Relaxed structures from a DFT study of the reaction O-H* + SnI4 → O-SnI3* + HI (first ligand exchange) on hydroxylated rutile SnO2(110), with 4.7 terminal OH and 4.7 bridging OH per nm²

They can include metastable forms and reference structures, such as a clean host or a free molecule. Learned potentials proposed many of the starting structures, and made any amorphous part.

A slab (H23I3O108Sn49), relaxed in r2SCAN+rVV10 with the first 90 atoms held:
183
Lattice="11.7086 0 0 4.0184 10.9974 0 0 0 32.5" pbc="T T F"
H 0.828 0.143 6.004
H 3.453 1.976 6.006
H 6.062 3.806 6
H 8.692 5.643 6.003
H 11.317 7.475 6.007
H 13.927 9.304 6.001
O 2.922 1.295 6.444
O 5.537 3.125 6.444
O 8.164 4.962 6.444
O 10.786 6.794 6.445
O 13.402 8.622 6.445
O 4.319 10.459 6.444
H 6.565 1.755 6.693
H 9.187 3.588 6.692
H 11.807 5.422 6.694
H 2.718 7.256 6.695
H 5.341 9.089 6.694
H 7.963 10.921 6.693
O 7.095 1.01 7.107
O 9.716 2.843 7.107
O 12.337 4.676 7.109
O 3.249 6.51 7.108
O 5.871 8.343 7.108
O 8.492 10.176 7.108
O 9.669 0.12 8.24
O 12.29 1.953 8.241
O 3.202 3.786 8.242
O 5.824 5.619 8.24
O 8.445 7.452 8.241
O 11.066 9.284 8.242
Sn 2.659 1.777 8.392
Sn 5.279 3.61 8.392
Sn 7.901 5.443 8.391
Sn 10.522 7.275 8.392
Sn 13.143 9.109 8.392
Sn 4.056 10.942 8.392
Sn 8.5 1.793 8.464
Sn 11.122 3.626 8.466
Sn 2.034 5.459 8.466
Sn 4.655 7.292 8.465
Sn 7.277 9.125 8.466
Sn 9.898 10.958 8.466
O 4.719 1.633 8.638
O 7.339 3.466 8.635
O 9.961 5.299 8.638
O 12.582 7.132 8.639
O 3.494 8.965 8.635
O 6.116 10.798 8.637
O 7.262 0.776 9.745
O 9.883 2.609 9.745
O 12.504 4.442 9.746
O 3.417 6.274 9.745
O 6.038 8.107 9.745
O 8.659 9.94 9.746
O 11.658 0.071 10.449
O 2.571 1.904 10.45
O 5.192 3.738 10.449
O 7.813 5.571 10.449
O 10.434 7.403 10.45
O 13.055 9.236 10.45
Sn 1.314 0.911 11.747
O 5.114 1.058 11.712
Sn 3.936 2.744 11.747
O 7.735 2.891 11.712
Sn 6.556 4.577 11.747
O 10.356 4.724 11.713
Sn 9.178 6.41 11.747
O 12.977 6.557 11.713
Sn 11.799 8.243 11.747
O 3.89 8.39 11.713
Sn 14.42 10.076 11.748
O 6.511 10.223 11.714
Sn 7.173 0.905 11.802
Sn 9.794 2.737 11.802
Sn 12.415 4.57 11.802
Sn 3.328 6.403 11.802
Sn 5.949 8.236 11.802
Sn 8.57 10.069 11.803
O 9.226 0.759 11.857
O 11.847 2.592 11.857
O 2.76 4.425 11.858
O 5.381 6.258 11.858
O 8.002 8.091 11.858
O 10.623 9.924 11.857
O 2.657 1.782 13.054
O 5.278 3.615 13.054
O 7.899 5.448 13.054
O 10.52 7.281 13.055
O 13.141 9.114 13.055
O 4.054 10.947 13.054
O 7.123 0.975 13.848
O 9.742 2.81 13.847
O 12.365 4.641 13.848
O 3.275 6.472 13.848
O 5.899 8.308 13.844
O 8.524 10.143 13.848
O 9.646 0.166 15.046
O 12.26 1.994 15.043
O 5.798 5.667 15.038
O 8.414 7.495 15.038
Sn 11.696 0.018 15.106
Sn 2.604 1.851 15.105
Sn 5.229 3.687 15.098
O 3.175 3.83 15.052
Sn 7.85 5.517 15.102
Sn 4.622 7.345 15.146
Sn 10.469 7.351 15.098
Sn 7.243 9.177 15.143
Sn 13.094 9.186 15.1
O 11.039 9.33 15.051
Sn 5.845 0.016 15.161
O 4.665 1.7 15.191
Sn 8.467 1.846 15.155
O 7.288 3.533 15.19
Sn 11.086 3.677 15.155
O 9.907 5.364 15.19
Sn 13.706 5.512 15.157
O 12.528 7.198 15.19
O 3.446 9.03 15.186
O 6.064 10.859 15.19
O 12.454 4.508 16.447
O 5.983 8.192 16.448
O 7.213 0.857 16.451
O 9.833 2.68 16.453
O 3.372 6.357 16.451
O 8.597 10.009 16.451
O 11.622 0.128 17.175
O 2.509 1.955 17.161
O 5.145 3.83 17.151
O 7.751 5.654 17.162
O 10.364 7.482 17.151
O 13.028 9.307 17.151
O 5.057 1.118 18.223
O 10.303 4.786 18.245
O 12.921 6.612 18.229
O 7.689 2.961 18.273
O 3.855 8.454 18.304
O 6.467 10.275 18.338
Sn 3.905 2.793 18.412
Sn 6.523 4.627 18.449
Sn 9.143 6.454 18.44
Sn 11.768 8.287 18.412
Sn 1.273 0.949 18.473
Sn 7.117 0.984 18.512
Sn 9.746 2.809 18.515
Sn 12.363 4.64 18.505
Sn 3.274 6.47 18.503
Sn 5.892 8.319 18.495
Sn 8.538 10.134 18.504
Sn 14.386 10.133 18.457
O 2.735 4.466 18.644
O 10.611 9.964 18.621
O 9.19 0.806 18.66
O 11.825 2.632 18.659
O 5.361 6.317 18.697
O 7.959 8.128 18.693
O 2.694 1.769 19.783
O 5.303 3.57 19.783
O 7.929 5.41 19.807
O 10.551 7.245 19.783
O 13.168 9.04 19.771
O 4.088 10.873 19.819
H 3.219 1.062 20.245
H 5.834 2.811 20.192
H 8.456 4.666 20.228
H 11.084 6.501 20.199
H 13.683 8.267 20.174
O 6.784 1.455 20.445
O 12.101 5.133 20.447
O 2.958 6.962 20.432
O 8.406 10.663 20.443
O 9.541 3.344 20.452
O 5.661 8.682 20.569
H 6.194 0.784 20.825
H 11.55 4.462 20.877
H 2.442 6.286 20.896
H 9.22 2.611 20.998
H 8.042 9.976 21.012
H 5.607 7.846 21.062
Sn 4.394 10.045 21.714
I 9.669 0.128 22.463
I 2.169 0.638 22.938
I 4.302 7.908 23.466

A slab (H23I3O108Sn49), relaxed in r2SCAN+rVV10 with the first 90 atoms held:
183
Lattice="11.7086 0 0 4.0184 10.9974 0 0 0 32.5" pbc="T T F"
H 0.828 0.143 6.004
H 3.453 1.976 6.006
H 6.062 3.806 6
H 8.692 5.643 6.003
H 11.317 7.475 6.007
H 13.927 9.304 6.001
O 2.922 1.295 6.444
O 5.537 3.125 6.444
O 8.164 4.962 6.444
O 10.786 6.794 6.445
O 13.402 8.622 6.445
O 4.319 10.459 6.444
H 6.565 1.755 6.693
H 9.187 3.588 6.692
H 11.807 5.422 6.694
H 2.718 7.256 6.695
H 5.341 9.089 6.694
H 7.963 10.921 6.693
O 7.095 1.01 7.107
O 9.716 2.843 7.107
O 12.337 4.676 7.109
O 3.249 6.51 7.108
O 5.871 8.343 7.108
O 8.492 10.176 7.108
O 9.669 0.12 8.24
O 12.29 1.953 8.241
O 3.202 3.786 8.242
O 5.824 5.619 8.24
O 8.445 7.452 8.241
O 11.066 9.284 8.242
Sn 2.659 1.777 8.392
Sn 5.279 3.61 8.392
Sn 7.901 5.443 8.391
Sn 10.522 7.275 8.392
Sn 13.143 9.109 8.392
Sn 4.056 10.942 8.392
Sn 8.5 1.793 8.464
Sn 11.122 3.626 8.466
Sn 2.034 5.459 8.466
Sn 4.655 7.292 8.465
Sn 7.277 9.125 8.466
Sn 9.898 10.958 8.466
O 4.719 1.633 8.638
O 7.339 3.466 8.635
O 9.961 5.299 8.638
O 12.582 7.132 8.639
O 3.494 8.965 8.635
O 6.116 10.798 8.637
O 7.262 0.776 9.745
O 9.883 2.609 9.745
O 12.504 4.442 9.746
O 3.417 6.274 9.745
O 6.038 8.107 9.745
O 8.659 9.94 9.746
O 11.658 0.071 10.449
O 2.571 1.904 10.45
O 5.192 3.738 10.449
O 7.813 5.571 10.449
O 10.434 7.403 10.45
O 13.055 9.236 10.45
Sn 1.314 0.911 11.747
O 5.114 1.058 11.712
Sn 3.936 2.744 11.747
O 7.735 2.891 11.712
Sn 6.556 4.577 11.747
O 10.356 4.724 11.713
Sn 9.178 6.41 11.747
O 12.977 6.557 11.713
Sn 11.799 8.243 11.747
O 3.89 8.39 11.713
Sn 14.42 10.076 11.748
O 6.511 10.223 11.714
Sn 7.173 0.905 11.802
Sn 9.794 2.737 11.802
Sn 12.415 4.57 11.802
Sn 3.328 6.403 11.802
Sn 5.949 8.236 11.802
Sn 8.57 10.069 11.803
O 9.226 0.759 11.857
O 11.847 2.592 11.857
O 2.76 4.425 11.858
O 5.381 6.258 11.858
O 8.002 8.091 11.858
O 10.623 9.924 11.857
O 2.657 1.782 13.054
O 5.278 3.615 13.054
O 7.899 5.448 13.054
O 10.52 7.281 13.055
O 13.141 9.114 13.055
O 4.054 10.947 13.054
O 7.122 0.975 13.847
O 9.743 2.811 13.847
O 12.365 4.641 13.847
O 3.276 6.473 13.847
O 5.9 8.308 13.845
O 8.523 10.142 13.85
O 9.647 0.166 15.043
O 12.259 1.994 15.044
O 5.798 5.666 15.04
O 8.415 7.495 15.043
Sn 11.696 0.018 15.105
Sn 8.468 1.846 15.149
Sn 2.605 1.851 15.101
Sn 5.229 3.688 15.099
O 3.176 3.831 15.052
Sn 7.85 5.517 15.102
Sn 4.622 7.346 15.147
Sn 10.469 7.351 15.098
Sn 7.243 9.177 15.15
Sn 13.093 9.187 15.101
O 11.038 9.331 15.051
Sn 5.843 0.015 15.163
O 4.667 1.702 15.189
O 7.287 3.532 15.194
Sn 11.086 3.677 15.156
O 9.907 5.363 15.188
Sn 13.707 5.512 15.156
O 12.53 7.199 15.189
O 3.444 9.03 15.189
O 6.062 10.859 15.19
O 7.222 0.852 16.447
O 12.454 4.51 16.445
O 3.373 6.354 16.45
O 5.98 8.19 16.45
O 9.83 2.677 16.454
O 8.593 10.018 16.457
O 10.369 7.48 17.148
O 11.616 0.131 17.175
O 2.514 1.952 17.153
O 5.143 3.833 17.157
O 7.753 5.648 17.163
O 13.023 9.314 17.155
O 5.082 1.138 18.214
O 10.299 4.79 18.238
O 12.923 6.615 18.223
O 7.692 2.959 18.295
O 3.853 8.452 18.298
O 6.459 10.272 18.329
Sn 3.901 2.788 18.413
Sn 6.524 4.628 18.447
Sn 9.143 6.461 18.438
Sn 11.767 8.287 18.416
Sn 1.276 0.952 18.465
Sn 7.119 0.974 18.501
Sn 9.751 2.812 18.515
Sn 12.361 4.644 18.501
Sn 3.274 6.468 18.502
Sn 5.892 8.318 18.501
Sn 8.528 10.139 18.516
Sn 14.388 10.129 18.457
O 11.829 2.634 18.647
O 2.733 4.462 18.641
O 10.603 9.957 18.62
O 9.19 0.805 18.685
O 5.361 6.314 18.699
O 7.955 8.127 18.669
O 2.705 1.743 19.774
O 5.294 3.582 19.794
O 7.923 5.419 19.809
O 10.552 7.243 19.781
O 13.171 9.045 19.781
O 4.081 10.89 19.817
H 3.241 0.993 20.191
H 5.796 2.852 20.245
H 11.086 6.498 20.196
H 13.686 8.268 20.178
H 8.442 4.695 20.255
O 12.1 5.135 20.443
O 2.945 6.946 20.431
O 8.242 10.632 20.435
O 6.681 1.303 20.451
O 9.595 3.354 20.455
O 5.607 8.683 20.562
H 5.053 0.004 20.782
H 11.526 4.471 20.856
H 2.409 6.272 20.875
H 7.438 1.155 21.035
H 9.534 2.605 21.067
H 5.599 7.861 21.077
Sn 4.436 10.096 21.701
I 9.7 0.28 22.498
I 2.142 0.723 22.954
I 4.177 8.007 23.469

A slab (H23I3O108Sn49), relaxed in r2SCAN+rVV10 with the first 90 atoms held:
183
Lattice="11.7086 0 0 4.0184 10.9974 0 0 0 32.5" pbc="T T F"
H 0.828 0.143 6.003
H 3.453 1.976 6.006
H 6.062 3.806 6
H 8.692 5.643 6.003
H 11.317 7.475 6.007
H 13.927 9.304 6.001
O 2.922 1.295 6.444
O 5.537 3.125 6.444
O 8.164 4.962 6.444
O 10.786 6.794 6.445
O 13.402 8.622 6.445
O 4.319 10.459 6.444
H 6.565 1.755 6.693
H 9.187 3.588 6.692
H 11.807 5.422 6.694
H 2.718 7.256 6.695
H 5.341 9.089 6.694
H 7.963 10.921 6.693
O 7.095 1.01 7.107
O 9.716 2.843 7.107
O 12.337 4.676 7.109
O 3.249 6.51 7.108
O 5.871 8.343 7.108
O 8.492 10.176 7.108
O 9.669 0.12 8.24
O 12.29 1.953 8.241
O 3.202 3.786 8.242
O 5.824 5.618 8.24
O 8.445 7.452 8.241
O 11.066 9.284 8.242
Sn 2.659 1.777 8.392
Sn 5.279 3.61 8.392
Sn 7.901 5.443 8.391
Sn 10.522 7.275 8.392
Sn 13.143 9.109 8.392
Sn 4.056 10.942 8.392
Sn 8.5 1.793 8.464
Sn 11.122 3.626 8.466
Sn 2.034 5.459 8.466
Sn 4.655 7.292 8.465
Sn 7.277 9.125 8.466
Sn 9.898 10.958 8.466
O 4.719 1.633 8.638
O 7.339 3.466 8.635
O 9.961 5.299 8.638
O 12.582 7.132 8.638
O 3.494 8.965 8.635
O 6.116 10.798 8.637
O 7.262 0.776 9.745
O 9.883 2.609 9.745
O 12.504 4.442 9.746
O 3.417 6.274 9.746
O 6.038 8.107 9.745
O 8.659 9.94 9.746
O 11.658 0.071 10.449
O 5.192 3.738 10.449
O 7.813 5.57 10.449
O 2.571 1.904 10.45
O 10.434 7.403 10.45
O 13.056 9.236 10.45
Sn 1.314 0.911 11.747
O 5.114 1.058 11.712
Sn 3.936 2.744 11.747
O 7.735 2.891 11.712
Sn 6.556 4.577 11.747
O 10.356 4.724 11.713
Sn 9.178 6.41 11.747
O 12.977 6.557 11.713
Sn 11.799 8.243 11.747
O 3.89 8.39 11.713
Sn 14.42 10.076 11.748
O 6.511 10.223 11.714
Sn 7.173 0.904 11.802
Sn 9.794 2.737 11.802
Sn 12.415 4.57 11.802
Sn 3.328 6.403 11.802
Sn 5.949 8.236 11.802
Sn 8.57 10.069 11.802
O 9.226 0.759 11.857
O 11.847 2.592 11.857
O 2.76 4.425 11.858
O 5.381 6.258 11.858
O 8.002 8.091 11.858
O 10.623 9.924 11.857
O 2.657 1.782 13.054
O 5.278 3.615 13.054
O 7.899 5.448 13.054
O 10.52 7.28 13.054
O 13.141 9.114 13.054
O 4.054 10.947 13.054
O 7.126 0.973 13.848
O 9.746 2.804 13.848
O 12.37 4.639 13.848
O 3.277 6.473 13.85
O 5.899 8.307 13.846
O 8.521 10.14 13.847
O 3.177 3.833 15.048
O 5.795 5.661 15.043
O 8.419 7.497 15.045
O 11.04 9.328 15.048
Sn 11.695 0.018 15.103
O 9.642 0.161 15.053
Sn 2.61 1.853 15.098
O 12.265 1.995 15.056
Sn 5.23 3.683 15.099
Sn 7.85 5.517 15.096
Sn 10.473 7.35 15.099
Sn 13.093 9.181 15.101
Sn 5.846 0.012 15.154
O 4.667 1.698 15.184
Sn 8.464 1.844 15.161
O 7.287 3.53 15.184
Sn 11.089 3.679 15.155
O 9.909 5.364 15.186
Sn 13.71 5.514 15.162
O 12.532 7.197 15.182
Sn 4.621 7.341 15.15
O 3.444 9.029 15.195
Sn 7.242 9.177 15.15
O 6.063 10.863 15.19
O 9.835 2.68 16.448
O 5.981 8.184 16.445
O 7.201 0.848 16.456
O 12.454 4.524 16.452
O 3.362 6.372 16.465
O 8.6 10.023 16.451
O 7.761 5.641 17.143
O 11.611 0.127 17.166
O 2.536 1.971 17.155
O 5.139 3.804 17.154
O 10.398 7.47 17.154
O 13.018 9.284 17.162
O 7.685 2.945 18.242
O 5.057 1.111 18.293
O 10.31 4.777 18.255
O 12.936 6.622 18.281
O 6.437 10.272 18.273
Sn 1.285 0.967 18.422
Sn 3.907 2.794 18.445
Sn 6.53 4.615 18.426
Sn 9.154 6.443 18.421
Sn 11.765 8.287 18.448
O 3.877 8.468 18.367
Sn 14.379 10.12 18.441
Sn 7.117 0.974 18.522
Sn 9.747 2.798 18.506
Sn 12.367 4.646 18.513
Sn 3.286 6.473 18.53
Sn 5.923 8.294 18.497
Sn 8.514 10.13 18.508
O 9.187 0.79 18.629
O 11.83 2.644 18.63
O 7.992 8.119 18.613
O 2.738 4.466 18.661
O 5.363 6.297 18.651
O 10.594 9.961 18.67
O 11.685 0.046 19.765
O 2.678 1.744 19.794
O 5.313 3.579 19.792
O 7.937 5.392 19.764
O 10.54 7.242 19.793
O 13.174 9.074 19.805
H 3.195 0.999 20.21
H 5.845 2.843 20.223
H 8.465 4.654 20.196
H 11.064 6.502 20.225
H 13.703 8.333 20.227
O 9.478 3.272 20.45
O 8.154 10.512 20.437
O 6.92 1.517 20.459
O 12.101 5.125 20.458
O 3.042 6.951 20.477
O 5.933 8.594 20.538
H 4.308 10.671 20.612
H 8.903 2.61 20.864
H 11.587 4.441 20.912
H 2.531 6.268 20.935
H 6.516 0.845 21.031
H 5.347 7.965 20.988
Sn 7.476 9.497 21.977
I 7.863 6.969 22.84
I 5.271 10.735 23.021
I 9.441 10.724 23.507

A slab (H23I3O108Sn49), relaxed in r2SCAN+rVV10 with the first 90 atoms held:
183
Lattice="11.7086 0 0 4.0184 10.9974 0 0 0 32.5" pbc="T T F"
H 0.828 0.143 6.004
H 3.453 1.976 6.006
H 6.062 3.806 6
H 8.692 5.643 6.003
H 11.317 7.475 6.007
H 13.927 9.304 6.001
O 2.922 1.295 6.444
O 5.537 3.125 6.444
O 8.164 4.962 6.444
O 10.786 6.794 6.445
O 13.402 8.622 6.445
O 4.319 10.459 6.444
H 6.565 1.755 6.693
H 9.187 3.588 6.692
H 11.807 5.422 6.694
H 2.718 7.256 6.695
H 5.341 9.089 6.694
H 7.963 10.921 6.693
O 7.095 1.01 7.107
O 9.716 2.843 7.107
O 12.337 4.676 7.109
O 3.249 6.51 7.108
O 5.871 8.343 7.108
O 8.492 10.176 7.108
O 9.669 0.12 8.24
O 12.29 1.953 8.241
O 3.202 3.786 8.242
O 5.824 5.619 8.24
O 8.445 7.452 8.241
O 11.066 9.284 8.242
Sn 2.659 1.777 8.392
Sn 5.279 3.61 8.392
Sn 7.901 5.443 8.391
Sn 10.522 7.275 8.392
Sn 13.143 9.109 8.392
Sn 4.056 10.942 8.392
Sn 8.5 1.793 8.464
Sn 11.122 3.626 8.466
Sn 2.034 5.459 8.466
Sn 4.655 7.292 8.465
Sn 7.277 9.125 8.466
Sn 9.898 10.958 8.466
O 4.719 1.633 8.638
O 7.339 3.466 8.635
O 9.961 5.299 8.638
O 12.582 7.132 8.639
O 3.494 8.965 8.635
O 6.116 10.798 8.637
O 7.262 0.776 9.745
O 9.883 2.609 9.745
O 12.504 4.442 9.746
O 3.417 6.274 9.745
O 6.038 8.107 9.745
O 8.659 9.94 9.746
O 11.658 0.071 10.449
O 2.571 1.904 10.45
O 5.192 3.738 10.449
O 7.813 5.571 10.449
O 10.434 7.403 10.45
O 13.055 9.236 10.45
Sn 1.314 0.911 11.747
O 5.114 1.058 11.712
Sn 3.936 2.744 11.747
O 7.735 2.891 11.712
Sn 6.556 4.577 11.747
O 10.356 4.724 11.713
Sn 9.178 6.41 11.747
O 12.977 6.557 11.713
Sn 11.799 8.243 11.747
O 3.89 8.39 11.713
Sn 14.42 10.076 11.748
O 6.511 10.223 11.714
Sn 7.173 0.905 11.802
Sn 9.794 2.737 11.802
Sn 12.415 4.57 11.802
Sn 3.328 6.403 11.802
Sn 5.949 8.236 11.802
Sn 8.57 10.069 11.803
O 9.226 0.759 11.857
O 11.847 2.592 11.857
O 2.76 4.425 11.858
O 5.381 6.258 11.858
O 8.002 8.091 11.858
O 10.623 9.924 11.857
O 2.657 1.782 13.054
O 5.278 3.615 13.054
O 7.899 5.448 13.054
O 10.52 7.281 13.055
O 13.141 9.114 13.055
O 4.054 10.947 13.054
O 7.123 0.974 13.848
O 9.747 2.809 13.85
O 3.276 6.475 13.845
O 5.9 8.309 13.847
O 8.521 10.14 13.849
O 12.363 4.641 13.85
O 12.264 2 15.047
O 3.173 3.829 15.041
O 5.797 5.666 15.043
O 8.418 7.496 15.046
O 11.038 9.327 15.049
Sn 11.696 0.021 15.099
O 9.643 0.164 15.051
Sn 2.608 1.851 15.1
Sn 5.228 3.686 15.096
Sn 7.85 5.518 15.1
Sn 13.707 5.509 15.15
Sn 4.62 7.346 15.149
Sn 10.471 7.35 15.102
Sn 13.091 9.185 15.1
Sn 5.843 0.012 15.16
O 4.665 1.698 15.187
Sn 8.467 1.847 15.155
O 7.287 3.533 15.189
Sn 11.088 3.681 15.163
O 9.909 5.364 15.188
O 12.531 7.197 15.196
O 3.441 9.031 15.189
Sn 7.243 9.178 15.155
O 6.063 10.863 15.189
O 7.213 0.848 16.449
O 3.363 6.346 16.443
O 9.833 2.687 16.455
O 12.45 4.536 16.465
O 5.982 8.184 16.451
O 8.602 10.01 16.457
O 5.136 3.815 17.144
O 11.617 0.145 17.155
O 2.514 1.979 17.157
O 7.769 5.645 17.156
O 10.392 7.46 17.162
O 13.002 9.302 17.16
O 5.061 1.114 18.237
O 3.817 8.443 18.248
O 7.689 2.948 18.251
O 10.311 4.79 18.279
O 12.957 6.634 18.345
O 6.456 10.28 18.288
Sn 1.283 0.962 18.446
Sn 3.906 2.786 18.429
Sn 6.53 4.614 18.422
Sn 11.76 8.292 18.439
Sn 14.386 10.132 18.423
Sn 7.12 0.973 18.506
Sn 9.745 2.811 18.516
Sn 12.37 4.643 18.529
Sn 3.296 6.468 18.493
Sn 9.142 6.458 18.45
Sn 5.891 8.304 18.505
Sn 8.517 10.139 18.523
O 9.2 0.804 18.647
O 5.361 6.288 18.645
O 10.594 9.961 18.643
O 11.823 2.635 18.665
O 2.743 4.472 18.665
O 7.97 8.131 18.673
O 2.69 1.746 19.794
O 5.32 3.553 19.76
O 7.913 5.414 19.795
O 10.552 7.246 19.8
O 13.127 9.146 19.794
O 4.071 10.912 19.789
H 3.22 1.009 20.224
H 5.851 2.812 20.191
H 8.439 4.676 20.228
H 11.079 6.506 20.227
H 4.577 10.164 20.216
O 6.846 1.456 20.449
H 13.603 8.509 20.363
O 5.508 8.691 20.425
O 9.473 3.298 20.458
O 12.125 5.129 20.473
O 3.203 6.887 20.524
O 8.323 10.684 20.457
H 6.278 0.791 20.868
H 8.952 2.62 20.909
H 11.617 4.447 20.936
H 2.681 6.204 20.978
H 7.973 9.988 21.037
Sn 4.947 7.613 21.97
I 4.893 5.035 22.798
I 7.302 8.332 23.239
I 14.74 9.081 23.18
